Relaxed crystal structures

Sc2O (P-3m1), relaxed in r2SCAN:
{"group": "P-3m1", "cell": {"a": 3.179, "c": 5.276}, "sites": [["Sc", "2d", "1/3", "2/3", 0.2469], ["O", "1a", 0, 0, 0]]}
